Relaxed structures from a DFT study of the gas-phase abstraction Ir(MeCp)(cod) + H → Ir(cyclo[C(CH2)CHCHCHCH])(cod) + H2; cod: 1,5-cyclooctadiene

They can include metastable forms and fragments. Learned potentials proposed many of the starting structures.

The reactants' complex (14 C, 20 H and 1 Ir atoms, doublet), relaxed in ωB97X-D3(BJ):
35
pbc="F F F"
Ir -0.049 -0.073 0.531
C 1.406 -2.967 1.25
H 1.712 -3.631 2.075
H 2.315 -2.652 0.715
H 0.786 -3.551 0.555
C 0.649 -1.78 1.771
C -0.776 -1.672 1.908
H -1.504 -2.434 1.634
C -1.058 -0.387 2.481
H -2.047 0.006 2.713
C 0.188 0.262 2.78
H 0.307 1.243 3.237
C 1.232 -0.588 2.338
H 2.299 -0.375 2.394
C -0.621 1.796 -0.255
H -0.852 2.509 0.546
C -1.632 0.804 -0.521
H -2.542 0.867 0.09
C -1.866 0.185 -1.89
H -2.357 0.906 -2.572
H -2.577 -0.646 -1.754
C -0.565 -0.364 -2.493
H -0.099 0.371 -3.168
H -0.783 -1.243 -3.119
C 0.426 -0.757 -1.395
H 0.687 -1.822 -1.381
C 1.445 0.144 -0.92
H 2.387 -0.321 -0.602
C 1.612 1.571 -1.419
H 2.351 2.06 -0.764
H 2.042 1.586 -2.439
C 0.291 2.35 -1.352
H -0.234 2.325 -2.32
H 0.494 3.415 -1.155
H -3.066 2.863 2.498
